Relaxed structures from a DFT study of interstitial H in amorphous In-Ga-Zn oxide (In:Ga:Zn = 1:2:1)

They can include metastable forms and reference structures, such as a clean host or a free molecule. Learned potentials proposed many of the starting structures, and made any amorphous part.

A periodic cell (Ga36HIn18O99Zn18, charge +1), relaxed in HSE06:
172
Lattice="12.9293 0 0 0 12.9293 0 0 0 12.9293" pbc="T T T"
O 11.392 5.971 0.011
O 6.125 11.157 0.088
O 7.393 6.426 0.184
Zn 12.599 7.489 0.449
Ga 4.781 12.46 0.407
In 5.696 5.323 0.471
Ga 7.785 11.957 0.513
In 9.062 2.325 0.614
In 9.364 5.989 0.587
O 9.27 10.764 0.559
Ga 2.448 10.861 0.571
O 4.465 7.372 0.675
O 0.99 4.026 0.752
In 5.196 9.339 0.77
H 10.043 11.279 0.823
O 0.618 0.65 1.002
O 11.54 9.075 1.033
O 3.718 4.691 1.084
Ga 11.955 1.532 1.332
O 5.138 1.001 1.434
O 9.277 7.979 1.398
O 10.246 0.948 1.55
In 2.739 6.605 1.56
O 1.148 7.798 1.551
O 4.024 11.022 1.595
O 1.181 10.856 1.872
O 7.806 2.327 2.398
O 9.223 4.961 2.438
O 7.491 12.377 2.364
O 6.114 4.816 2.466
Ga 0.797 12.547 2.508
Ga 0.914 3.638 2.622
Ga 10.537 8.849 2.641
O 6.088 8.905 2.56
Zn 7.825 8.188 2.671
O 12.362 2.545 2.81
Zn 0.614 9.186 2.758
Ga 6.238 1.021 2.95
Ga 7.685 4.077 3.038
Zn 9.245 0.969 3.195
O 2.495 2.871 3.233
In 4.192 4.245 3.208
O 9.032 9.683 3.357
O 12.164 12.867 3.381
O 11.099 7.234 3.511
Zn 3.609 11.468 3.454
O 0.501 5.11 3.596
O 3.357 6.16 3.566
Ga 8.135 11.207 3.708
O 4.992 2.436 3.805
O 11.847 9.673 3.803
O 2.107 12.81 3.781
Ga 9.787 5.998 3.876
O 4.696 0.016 4.033
Ga 3.325 1.406 4.107
O 8.327 7.043 4.187
Ga 5.572 9.346 4.271
O 3.804 9.823 4.427
O 9.438 12.3 4.395
Ga 11.891 1.635 4.505
O 1.009 8.19 4.482
O 7.053 1.075 4.714
O 10.086 1.949 4.69
O 6.609 10.795 4.655
In 11.396 11.47 4.744
O 7.689 4.077 4.864
Ga 12.09 7.955 4.945
In 1.684 6.119 5.002
Zn 12.115 4.683 5.1
Zn 4.677 6.587 5.139
O 10.237 4.979 5.299
O 6.01 7.901 5.313
In 6.065 2.94 5.548
O 12.774 2.938 5.472
O 4.839 4.671 5.493
In 5.901 12.466 5.73
Ga 7.764 7.511 5.836
In 2.332 9.245 5.758
Zn 1.293 12.632 5.764
O 12.342 0.364 5.91
O 2.574 1.439 5.927
In 8.789 0.987 6.007
O 12.706 6.384 5.976
O 0.829 10.72 5.975
O 3.095 7.246 6.242
O 2.07 4.44 6.282
Ga 8.783 4.421 6.347
O 11.031 8.281 6.432
Ga 1.335 2.81 6.481
O 10.806 11.356 6.694
O 7.721 12.297 6.736
O 8.126 8.962 6.942
O 5.089 1.624 7.003
O 8.066 6.083 6.997
O 4.426 11.921 7.039
O 7.578 2.679 7.091
Zn 3.701 4.876 7.065
Ga 11.375 0.005 7.493
Ga 3.548 0.575 7.477
In 10.064 9.691 7.593
O 9.984 1.187 7.756
O 1.887 12.561 7.766
In 12.202 7.2 7.87
O 2.524 9.433 7.875
O 5.017 8.537 8.044
O 9.538 4.276 8.072
In 0.752 10.722 8.121
O 0.933 2.438 8.244
Ga 3.312 7.601 8.213
Zn 4.392 10.404 8.214
Ga 6.801 8.776 8.274
Ga 6.326 2.082 8.361
Ga 7.685 11.828 8.455
O 4.051 5.88 8.575
O 1.202 6.922 8.564
Ga 8.824 6.056 8.741
O 12.018 9.331 8.687
O 12.502 12.495 8.84
Ga 9.778 2.655 8.914
O 6.555 10.485 8.972
O 9.342 11.143 8.963
O 6.763 0.419 9.073
Ga 1.084 0.764 9.065
O 10.591 6.65 9.185
O 3.169 1.09 9.332
O 7.845 7.718 9.335
O 5.329 3.214 9.427
Zn 5.467 5.137 9.634
Zn 0.209 3.546 9.697
O 11.367 2.614 9.812
O 8.309 2.451 10.145
Zn 3.485 2.865 10.135
O 7.651 5.311 10.083
O 4.08 10.876 10.148
O 3.107 7.958 10.246
O 1.038 10.358 10.31
In 1.399 6.255 10.458
Ga 12.358 9.453 10.515
O 2.037 4.138 10.585
Zn 3.886 12.734 10.582
O 12.481 5.133 10.717
Ga 2.729 9.736 10.675
Ga 9.763 11.475 10.741
O 0.628 1.174 10.859
Zn 6.176 10.507 10.928
In 7.356 0.703 10.99
Ga 11.182 6.563 10.999
Ga 11.694 1.348 11.103
O 10.365 0.164 11.216
Ga 7.796 3.884 11.22
In 7.27 7.241 11.247
O 5.295 6.042 11.33
O 12.634 7.79 11.269
O 10.817 10.069 11.343
O 7.957 11.588 11.263
O 5.325 0.488 11.675
Ga 4.057 7.339 11.739
O 9.612 7.51 11.721
O 5.803 8.739 11.694
O 3.246 2.506 12.207
O 2.459 6.181 12.254
Zn 1.815 1.119 12.445
O 6.384 3.546 12.366
O 9.142 4.064 12.491
O 2.997 9.468 12.49
O 2.975 12.403 12.547
Ga 2.485 4.209 12.555
Zn 12.278 4.265 12.575
O 11.598 2.435 12.669
Zn 5.111 2.19 12.782
Ga 10.073 9.017 12.81
O 7.856 0.806 12.925

A periodic cell (Ga36HIn18O99Zn18, charge -1), relaxed in r2SCAN:
172
Lattice="12.9293 0 0 0 12.9293 0 0 0 12.9293" pbc="T T T"
O 7.405 6.308 0.047
O 8.007 0.91 0.054
Zn 5.13 2.227 0.056
O 11.482 5.926 0.075
Zn 12.574 7.521 0.445
Ga 4.822 12.407 0.398
In 5.633 5.362 0.47
In 9.401 5.872 0.596
Ga 2.466 10.844 0.597
O 4.431 7.435 0.692
In 5.327 9.331 0.713
O 1.003 3.915 0.763
O 11.435 9.105 0.917
Ga 8.849 12.287 0.928
O 0.658 0.642 1.041
O 3.651 4.744 1.175
Ga 11.996 1.532 1.291
O 10.246 1.003 1.42
O 5.187 0.897 1.51
O 9.328 7.806 1.458
In 2.709 6.682 1.603
O 1.079 7.843 1.604
O 4.068 10.973 1.607
O 1.226 10.858 1.94
O 7.534 2.418 2.507
O 6.046 4.996 2.515
O 9.177 4.953 2.492
Ga 0.823 12.547 2.55
Ga 0.911 3.621 2.631
Zn 7.87 8.23 2.618
Ga 10.574 8.838 2.581
O 6.122 8.889 2.555
O 7.898 12.65 2.694
O 12.344 2.521 2.805
Zn 0.647 9.22 2.822
Ga 6.294 1.053 3.049
Zn 9.14 1.461 2.96
Ga 7.585 4.155 3.038
O 9.067 9.783 3.122
O 2.48 2.88 3.294
In 4.168 4.294 3.268
Zn 3.68 11.494 3.44
O 11.117 7.2 3.494
O 12.208 12.818 3.477
O 0.485 5.105 3.592
O 3.339 6.23 3.618
O 4.973 2.458 3.849
O 11.867 9.636 3.79
O 2.179 12.843 3.768
Ga 9.752 6.014 3.896
Ga 8.37 11.262 3.888
O 4.759 0.011 4.101
Ga 3.369 1.414 4.125
O 8.372 7.163 4.219
Ga 5.669 9.383 4.264
O 3.891 9.849 4.421
Ga 11.883 1.586 4.488
O 1.017 8.17 4.512
O 10.056 1.798 4.606
O 6.726 10.821 4.674
O 7.056 1.09 4.896
O 7.652 4.164 4.89
Ga 12.078 7.931 4.92
Zn 12.059 4.682 5.047
In 1.67 6.11 5.026
In 11.695 11.372 4.962
O 9.64 11.884 5.078
Zn 4.688 6.621 5.169
O 10.195 4.976 5.331
O 12.737 2.948 5.446
O 6.017 7.937 5.355
O 4.825 4.7 5.509
In 6.084 2.956 5.588
In 2.392 9.248 5.699
O 0.909 10.789 5.75
In 5.933 12.431 5.833
Zn 1.356 12.692 5.76
Ga 7.777 7.544 5.872
O 12.383 0.444 5.996
In 8.841 0.803 6.016
O 2.547 1.43 5.957
O 12.658 6.361 5.965
O 2.091 4.433 6.275
O 3.091 7.249 6.251
Ga 8.721 4.416 6.409
O 11.015 8.348 6.381
Ga 1.3 2.83 6.467
O 5.046 1.631 7.009
O 8.048 6.112 7.03
O 8.107 9.023 6.952
O 4.295 11.895 6.977
O 7.638 12.336 7.015
Zn 3.717 4.855 7.103
O 11.533 11.25 7.105
O 7.523 2.807 7.197
Ga 3.536 0.577 7.476
Ga 11.46 0.143 7.61
In 10.069 9.769 7.569
O 9.991 1.244 7.754
O 2.391 9.423 7.818
O 1.758 12.508 7.814
In 12.146 7.155 7.861
O 4.929 8.558 8.043
In 0.594 10.655 7.999
O 9.525 4.3 8.127
O 0.976 2.492 8.248
Ga 3.217 7.57 8.208
Zn 4.256 10.395 8.156
Ga 6.738 8.81 8.261
Ga 6.242 2.126 8.388
O 1.188 6.84 8.51
O 4.051 5.9 8.583
O 11.955 9.178 8.716
Ga 8.772 6.079 8.787
Ga 7.658 11.889 8.79
O 9.49 11.267 8.88
Ga 9.764 2.689 8.972
O 6.432 10.496 8.975
Ga 1.24 0.84 9.102
O 12.398 0.025 9.167
O 6.597 0.535 9.207
O 10.567 6.611 9.186
O 3.209 1.105 9.31
O 7.837 7.779 9.319
O 5.282 3.287 9.437
Zn 0.255 3.57 9.714
Zn 5.475 5.22 9.693
O 11.388 2.64 9.836
O 7.533 5.346 10.077
O 3.848 10.898 10.062
Zn 3.54 2.917 10.231
O 2.968 7.952 10.221
O 0.871 10.412 10.218
O 8.462 2.433 10.394
In 1.39 6.286 10.469
Ga 12.253 9.419 10.529
O 2.054 4.167 10.616
Ga 2.525 9.732 10.647
O 12.492 5.111 10.711
Ga 9.786 11.562 10.727
Zn 3.782 12.736 10.658
Ga 11.95 1.127 10.751
Zn 5.732 10.397 10.791
O 7.954 11.764 10.794
O 0.869 1.276 10.908
Ga 11.2 6.475 11.004
In 7.14 0.718 11.177
O 10.475 0.237 11.337
Ga 7.755 3.99 11.305
In 7.441 7.514 11.326
O 12.626 7.77 11.268
O 10.725 10.084 11.334
O 4.901 5.783 11.432
O 5.552 8.551 11.504
O 5.158 0.604 11.749
O 9.68 7.33 11.703
Ga 4.008 7.353 11.724
H 7.872 10.25 12.229
O 3.3 2.587 12.292
O 9.29 4.115 12.34
O 6.366 3.553 12.421
O 2.299 6.237 12.359
O 2.779 9.45 12.44
In 9.652 2.05 12.492
O 8.095 9.332 12.461
Zn 1.909 1.21 12.58
O 11.757 2.375 12.555
Zn 12.34 4.248 12.582
Ga 2.502 4.288 12.59
O 5.865 11.054 12.619
O 2.947 12.409 12.596
Ga 9.914 8.93 12.753

A periodic cell (Ga36HIn18O99Zn18, charge -1), relaxed in HSE06:
172
Lattice="12.9293 0 0 0 12.9293 0 0 0 12.9293" pbc="T T T"
O 8.022 0.925 0.037
Zn 5.129 2.216 0.048
O 7.411 6.286 0.025
O 11.47 5.93 0.071
Zn 12.573 7.522 0.441
Ga 4.835 12.404 0.399
In 5.638 5.352 0.454
In 9.401 5.875 0.597
Ga 2.468 10.856 0.598
O 4.416 7.449 0.692
In 5.309 9.332 0.729
O 1.006 3.934 0.777
O 11.429 9.098 0.926
Ga 8.839 12.27 0.9
O 0.657 0.633 1.046
O 3.657 4.753 1.165
Ga 12.006 1.539 1.285
O 10.263 1.016 1.412
O 5.202 0.888 1.508
O 9.322 7.806 1.454
In 2.714 6.677 1.593
O 1.077 7.813 1.615
O 4.064 10.973 1.608
O 1.234 10.858 1.944
O 7.534 2.417 2.526
O 6.039 4.978 2.492
O 9.156 4.977 2.494
Ga 0.913 3.625 2.644
Zn 7.872 8.237 2.628
Ga 10.566 8.835 2.585
O 6.118 8.899 2.558
Ga 0.824 12.544 2.554
O 7.889 12.653 2.698
O 12.368 2.502 2.81
Zn 0.638 9.21 2.811
Zn 9.142 1.445 2.942
Ga 7.58 4.155 3.037
Ga 6.298 1.054 3.055
O 9.066 9.791 3.109
O 2.488 2.889 3.294
In 4.17 4.293 3.26
Zn 3.685 11.501 3.444
O 11.1 7.206 3.508
O 12.221 12.802 3.493
O 0.475 5.091 3.616
O 3.321 6.213 3.607
O 11.863 9.632 3.795
O 2.182 12.85 3.765
O 4.971 2.46 3.851
Ga 9.737 6.019 3.904
Ga 8.362 11.262 3.876
O 4.762 0.02 4.109
Ga 3.369 1.419 4.131
O 8.376 7.182 4.237
Ga 5.664 9.386 4.269
O 3.89 9.857 4.439
Ga 11.883 1.578 4.488
O 1.011 8.166 4.518
O 10.058 1.768 4.597
O 6.724 10.822 4.676
O 7.055 1.093 4.912
O 7.635 4.176 4.884
Ga 12.073 7.929 4.925
In 1.659 6.107 5.025
In 11.69 11.365 4.961
Zn 12.048 4.678 5.077
O 9.638 11.869 5.066
Zn 4.676 6.619 5.157
O 10.175 4.965 5.324
O 6.014 7.933 5.345
O 12.727 2.937 5.458
O 4.817 4.698 5.497
In 6.081 2.961 5.581
In 2.385 9.238 5.694
O 0.908 10.777 5.762
In 5.941 12.433 5.831
Zn 1.35 12.687 5.761
Ga 7.767 7.546 5.884
O 12.381 0.437 5.993
In 8.85 0.772 5.997
O 2.543 1.433 5.957
O 12.653 6.366 5.976
O 3.082 7.247 6.245
O 2.077 4.438 6.278
Ga 8.699 4.419 6.411
O 11.029 8.357 6.394
Ga 1.296 2.833 6.465
O 5.036 1.65 7.008
O 8.05 6.117 7.037
O 8.116 9.011 6.975
O 4.318 11.913 6.989
O 7.638 12.34 7.016
Zn 3.709 4.864 7.092
O 11.527 11.252 7.097
O 7.487 2.86 7.197
Ga 3.54 0.586 7.471
Ga 11.459 0.144 7.599
In 10.079 9.771 7.572
O 9.985 1.241 7.736
O 2.398 9.42 7.803
O 1.757 12.502 7.809
In 12.144 7.16 7.867
O 4.942 8.573 8.038
In 0.6 10.649 7.986
O 9.523 4.293 8.12
O 0.987 2.494 8.247
Ga 3.241 7.582 8.205
Zn 4.257 10.405 8.16
Ga 6.747 8.818 8.28
Ga 6.229 2.145 8.382
O 1.168 6.848 8.531
O 4.062 5.914 8.567
O 11.96 9.186 8.71
Ga 8.77 6.066 8.793
Ga 7.661 11.896 8.792
O 9.483 11.244 8.886
Ga 9.766 2.688 8.963
O 6.445 10.5 8.994
O 12.397 0.036 9.148
Ga 1.239 0.838 9.09
O 6.63 0.568 9.201
O 10.566 6.605 9.184
O 3.205 1.092 9.305
O 7.808 7.754 9.335
O 5.257 3.291 9.43
Zn 0.25 3.574 9.71
Zn 5.475 5.217 9.696
O 11.392 2.632 9.822
O 7.544 5.323 10.075
O 3.852 10.893 10.07
Zn 3.526 2.909 10.233
O 2.977 7.956 10.223
O 0.876 10.403 10.196
O 8.487 2.441 10.402
In 1.391 6.282 10.47
Ga 12.258 9.422 10.521
O 2.046 4.169 10.625
Ga 2.525 9.73 10.646
Ga 11.954 1.12 10.733
O 12.495 5.12 10.713
Ga 9.788 11.561 10.731
Zn 3.792 12.735 10.659
Zn 5.729 10.387 10.806
O 7.963 11.791 10.785
O 0.868 1.255 10.898
Ga 11.203 6.483 11.001
In 7.157 0.735 11.167
O 10.49 0.233 11.33
Ga 7.771 3.991 11.32
In 7.448 7.522 11.339
O 12.621 7.778 11.266
O 10.739 10.09 11.334
O 4.91 5.794 11.434
O 5.558 8.547 11.526
O 5.181 0.589 11.746
O 9.686 7.334 11.703
Ga 4.012 7.354 11.724
O 3.293 2.585 12.295
O 2.305 6.236 12.347
H 7.872 10.249 12.251
O 6.358 3.552 12.405
O 9.285 4.1 12.374
O 8.115 9.33 12.435
O 2.754 9.466 12.438
In 9.671 2.044 12.491
Zn 1.901 1.198 12.574
O 11.766 2.381 12.554
Ga 2.499 4.287 12.593
Zn 12.342 4.258 12.589
O 5.867 11.038 12.639
O 2.962 12.414 12.601
Ga 9.923 8.931 12.749

A periodic cell (Ga36HIn18O99Zn18, charge -1), relaxed in r2SCAN:
172
Lattice="12.9293 0 0 0 12.9293 0 0 0 12.9293" pbc="T T T"
Zn 5.078 2.265 0.025
O 7.402 6.418 0.168
O 6.21 11.272 0.158
In 5.663 5.368 0.458
Zn 12.545 7.48 0.475
Ga 4.777 12.467 0.459
In 9.383 5.962 0.581
Ga 2.449 10.8 0.569
O 0.953 4.036 0.726
O 4.489 7.453 0.683
Ga 7.928 11.923 0.712
In 5.344 9.398 0.768
O 0.663 0.653 1
O 3.694 4.743 1.112
O 11.497 9.013 1.098
Ga 12.015 1.577 1.237
O 10.316 0.988 1.37
O 5.085 0.997 1.531
O 1.137 7.849 1.509
O 9.183 8.019 1.461
In 2.753 6.685 1.585
O 4.036 10.981 1.588
O 1.175 10.83 1.866
O 9.266 4.833 2.366
O 7.556 2.254 2.453
O 6.129 4.842 2.453
H 9.705 10.517 2.476
O 7.905 12.293 2.53
Ga 0.803 12.528 2.488
Ga 0.927 3.652 2.59
O 6.171 8.919 2.561
Zn 7.706 7.835 2.685
Ga 10.336 8.949 2.742
Zn 0.444 9.184 2.688
Zn 9.102 1.082 2.831
O 12.393 2.53 2.765
Ga 7.695 4.01 2.99
Ga 6.153 1.149 3.098
O 2.511 2.917 3.221
In 4.219 4.331 3.267
Zn 3.656 11.506 3.446
O 0.52 5.143 3.544
O 11.011 7.213 3.507
O 12.231 12.795 3.467
O 3.408 6.256 3.574
O 2.157 12.843 3.711
Ga 9.779 5.885 3.81
O 4.949 2.495 3.913
O 11.807 9.602 3.862
Ga 8.438 10.931 3.855
O 4.717 0.049 4.084
Ga 3.314 1.438 4.104
O 8.125 6.601 4.117
O 8.778 9.078 4.136
Ga 5.676 9.43 4.263
Ga 11.869 1.576 4.418
O 10.039 1.701 4.436
O 1.001 8.171 4.447
O 3.882 9.853 4.389
O 6.691 10.891 4.625
O 7.782 3.935 4.845
O 7.036 1.066 4.856
Ga 12.052 7.909 4.914
O 9.621 11.846 4.94
Zn 12.14 4.687 5.021
In 1.718 6.148 4.965
In 11.672 11.369 4.963
O 10.275 4.898 5.251
Zn 4.837 6.684 5.253
O 6.149 8.025 5.336
O 12.74 2.922 5.396
O 4.894 4.766 5.496
In 6.107 2.985 5.623
Ga 8.06 7.808 5.557
In 2.373 9.246 5.654
Zn 1.302 12.707 5.71
O 0.898 10.796 5.756
In 5.942 12.437 5.822
In 8.879 0.74 5.872
O 2.494 1.42 5.913
O 12.332 0.44 5.971
O 12.709 6.356 5.953
O 2.116 4.415 6.177
O 3.135 7.253 6.209
Ga 8.762 4.532 6.321
Ga 1.284 2.837 6.445
O 11.052 8.322 6.431
O 8.232 6.271 6.88
O 4.946 1.694 6.987
Zn 3.703 4.872 7.048
O 8.218 9.056 6.955
O 4.302 11.904 6.963
O 7.687 12.366 6.975
O 11.47 11.256 7.104
O 7.403 2.93 7.294
Ga 3.496 0.567 7.446
Ga 11.417 0.146 7.59
O 9.94 1.249 7.667
In 10.116 9.742 7.679
O 2.458 9.445 7.782
O 1.732 12.542 7.787
In 12.199 7.163 7.853
O 4.968 8.505 7.986
In 0.644 10.665 7.97
O 9.531 4.331 8.056
Ga 6.787 8.758 8.124
O 0.963 2.528 8.236
Ga 3.255 7.586 8.179
Zn 4.399 10.392 8.155
Ga 6.136 2.153 8.378
O 1.245 6.868 8.507
O 4.017 5.869 8.568
Ga 8.797 6.13 8.68
O 12.094 9.202 8.71
Ga 7.68 11.868 8.722
O 6.458 10.461 8.806
Ga 9.7 2.695 8.877
O 12.36 0.031 9.138
O 6.472 0.519 9.114
Ga 1.185 0.858 9.087
O 9.446 11.153 9.056
O 10.564 6.705 9.183
O 3.165 1.099 9.301
O 7.798 7.748 9.294
O 5.214 3.278 9.511
Zn 0.149 3.579 9.689
Zn 5.442 5.191 9.663
O 11.314 2.613 9.774
O 7.61 5.328 10.052
O 4.074 10.912 10.102
Zn 3.434 2.904 10.192
O 3.083 8 10.195
O 1.028 10.449 10.212
O 8.411 2.411 10.335
In 1.385 6.296 10.458
Ga 12.413 9.451 10.523
O 1.991 4.168 10.622
Ga 2.694 9.787 10.601
Zn 3.832 12.747 10.601
Ga 11.837 1.09 10.718
O 12.442 5.163 10.657
O 7.709 11.771 10.706
Zn 6.119 10.517 10.794
O 0.781 1.272 10.882
In 7.073 0.808 11.043
Ga 11.157 6.609 10.993
Ga 9.622 11.415 10.983
In 7.294 7.297 11.236
O 10.338 0.211 11.308
Ga 7.783 3.951 11.264
O 5.274 6.152 11.328
O 12.689 7.771 11.265
O 10.936 10.084 11.342
O 5.819 8.823 11.676
O 5.149 0.578 11.78
Ga 4.016 7.447 11.752
O 9.614 7.537 11.754
O 3.246 2.565 12.267
O 6.299 3.59 12.318
O 2.464 6.241 12.261
O 9.213 4.039 12.416
O 2.951 9.444 12.407
Zn 1.875 1.148 12.499
O 11.723 2.384 12.489
Zn 12.262 4.251 12.491
In 9.594 1.933 12.577
Ga 2.465 4.268 12.573
O 2.952 12.366 12.567
Ga 10.044 9.125 12.85
O 8.998 10.697 12.761
O 7.917 0.715 12.9
O 11.408 5.955 12.921

A periodic cell (Ga36HIn18O99Zn18, charge -1), relaxed in HSE06:
172
Lattice="12.9293 0 0 0 12.9293 0 0 0 12.9293" pbc="T T T"
Zn 5.07 2.264 0.013
O 7.413 6.385 0.139
O 6.224 11.273 0.176
In 5.673 5.361 0.451
Zn 12.554 7.479 0.46
Ga 4.8 12.472 0.468
In 9.383 5.958 0.579
Ga 2.465 10.817 0.571
O 0.956 4.047 0.739
O 4.481 7.468 0.669
Ga 7.952 11.908 0.704
In 5.352 9.401 0.763
O 0.656 0.638 1.005
O 3.7 4.76 1.1
O 11.503 9.002 1.075
Ga 12.023 1.582 1.236
O 10.324 1.014 1.371
O 5.099 1.003 1.534
O 1.135 7.809 1.527
O 9.192 8.004 1.456
In 2.77 6.689 1.579
O 4.051 10.986 1.585
O 1.198 10.831 1.873
O 6.12 4.825 2.442
O 9.247 4.853 2.369
O 7.548 2.254 2.477
H 9.763 10.5 2.455
O 7.974 12.245 2.519
Ga 0.797 12.521 2.493
Ga 0.926 3.657 2.602
O 6.155 8.914 2.556
Zn 7.725 7.873 2.696
Ga 10.36 8.956 2.719
Zn 0.471 9.173 2.691
Zn 9.093 1.066 2.82
O 12.413 2.512 2.772
Ga 7.69 4.014 2.999
Ga 6.119 1.198 3.12
O 2.517 2.929 3.221
In 4.218 4.34 3.265
Zn 3.656 11.52 3.443
O 11.006 7.23 3.516
O 12.233 12.781 3.478
O 0.51 5.131 3.568
O 3.387 6.242 3.565
O 2.149 12.851 3.713
Ga 9.774 5.904 3.804
O 4.934 2.516 3.939
O 11.828 9.601 3.865
Ga 8.429 10.931 3.872
O 4.701 0.075 4.089
Ga 3.295 1.45 4.119
O 8.129 6.62 4.125
O 8.758 9.092 4.128
Ga 5.668 9.437 4.254
Ga 11.861 1.568 4.42
O 10.032 1.671 4.437
O 3.879 9.868 4.397
O 1.007 8.167 4.46
O 6.671 10.905 4.615
O 7.022 1.072 4.865
O 7.764 3.946 4.853
Ga 12.054 7.915 4.918
Zn 12.133 4.686 5.046
In 1.708 6.147 4.966
In 11.666 11.362 4.958
O 9.619 11.828 4.956
O 10.264 4.902 5.232
Zn 4.835 6.689 5.268
O 6.144 8.035 5.325
O 12.72 2.913 5.413
O 4.885 4.772 5.502
In 6.098 3 5.643
Ga 8.048 7.819 5.559
In 2.377 9.24 5.652
Zn 1.293 12.7 5.712
O 0.905 10.782 5.77
In 5.933 12.445 5.815
In 8.87 0.722 5.864
O 2.48 1.425 5.918
O 12.328 0.433 5.965
O 12.704 6.366 5.962
O 2.089 4.42 6.185
O 3.127 7.25 6.206
Ga 8.761 4.553 6.309
Ga 1.27 2.838 6.448
O 11.065 8.334 6.439
O 8.236 6.278 6.885
O 4.926 1.707 6.999
Zn 3.681 4.88 7.043
O 8.229 9.05 6.964
O 4.313 11.918 6.971
O 7.668 12.376 6.971
O 11.472 11.257 7.092
O 7.363 2.948 7.31
Ga 3.489 0.569 7.448
Ga 11.413 0.144 7.576
O 9.932 1.242 7.652
In 10.125 9.753 7.667
O 2.468 9.438 7.769
O 1.727 12.537 7.786
In 12.198 7.174 7.856
O 9.516 4.32 8.042
O 4.981 8.512 7.971
In 0.659 10.652 7.961
Ga 6.796 8.758 8.131
O 0.965 2.526 8.24
Ga 3.271 7.597 8.18
Zn 4.409 10.397 8.16
Ga 6.115 2.153 8.388
O 1.228 6.878 8.525
O 4.02 5.882 8.558
Ga 8.796 6.121 8.682
O 12.101 9.211 8.7
Ga 7.678 11.87 8.716
O 6.468 10.458 8.81
Ga 9.688 2.687 8.865
O 9.44 11.146 9.044
O 12.352 0.044 9.121
O 6.487 0.53 9.124
Ga 1.179 0.853 9.081
O 10.569 6.687 9.177
O 3.155 1.082 9.305
O 7.782 7.729 9.297
O 5.188 3.279 9.513
Zn 0.131 3.577 9.684
Zn 5.434 5.187 9.665
O 11.3 2.607 9.766
O 7.623 5.32 10.06
O 4.079 10.91 10.107
Zn 3.414 2.892 10.197
O 3.098 8.009 10.198
O 1.036 10.436 10.194
O 8.41 2.41 10.336
In 1.376 6.283 10.456
Ga 12.42 9.449 10.511
O 1.981 4.168 10.633
Ga 2.7 9.788 10.606
Zn 3.85 12.745 10.609
Ga 11.833 1.085 10.7
O 12.441 5.164 10.661
O 7.723 11.772 10.698
Zn 6.14 10.509 10.793
O 0.773 1.25 10.877
In 7.094 0.798 11.046
Ga 11.156 6.61 10.99
Ga 9.633 11.412 10.971
In 7.294 7.289 11.235
O 10.348 0.206 11.305
Ga 7.79 3.947 11.273
O 5.279 6.157 11.33
O 12.685 7.77 11.254
O 10.946 10.085 11.327
Ga 4.006 7.429 11.749
O 9.616 7.54 11.745
O 5.857 8.828 11.695
O 5.174 0.576 11.784
O 2.461 6.241 12.246
O 3.233 2.565 12.274
O 6.297 3.593 12.315
O 9.21 4.016 12.432
O 2.935 9.459 12.41
Zn 1.863 1.136 12.498
O 11.731 2.386 12.491
Zn 12.262 4.256 12.499
In 9.611 1.926 12.575
Ga 2.459 4.269 12.577
O 2.972 12.378 12.576
O 9.008 10.684 12.74
Ga 10.051 9.119 12.834
O 7.946 0.699 12.892
O 11.395 5.955 12.912
